Relaxed structures: Fm-3m Au(110) on Fddd SrN6(011)

4 cells of Au(110) on 1 of SrN6(011), with [1-10] along [100]; the film is strained by +5.0% and −0.3% in the plane and −2.5% along its normal. The learned potential PET-MAD placed the film on the substrate, for up to three pairs of terminations. DFT then relaxed up to 6 Å on each side of the interface, with the rest of the substrate held and the rest of the film rigid, and the same atoms of each slab alone.

The strained slab of Fm-3m Au(110) alone (Au32), relaxed in r2SCAN+rVV10:
32
Lattice="6.1049 0 0 0 8.1949 0 0 0 23.04" pbc="T T F"
Au 0.75 4.011 6.676
Au 3.802 4.011 6.676
Au 0.75 8.108 6.676
Au 3.802 8.108 6.676
Au 2.276 1.962 7.86
Au 5.328 1.962 7.86
Au 2.276 6.06 7.86
Au 5.328 6.06 7.86
Au 0.748 4.011 9.43
Au 3.8 4.011 9.43
Au 0.748 8.109 9.43
Au 3.8 8.109 9.43
Au 2.274 1.963 10.768
Au 5.326 1.963 10.768
Au 2.274 6.06 10.768
Au 5.326 6.06 10.768
Au 0.747 4.011 12.246
Au 3.799 4.011 12.246
Au 0.747 8.109 12.246
Au 3.799 8.109 12.246
Au 2.274 1.962 13.609
Au 5.327 1.962 13.609
Au 2.274 6.059 13.609
Au 5.327 6.059 13.609
Au 0.748 4.008 15.188
Au 3.801 4.008 15.188
Au 0.748 8.106 15.188
Au 3.801 8.106 15.188
Au 2.275 1.96 16.368
Au 5.328 1.96 16.368
Au 2.275 6.058 16.368
Au 5.328 6.058 16.368
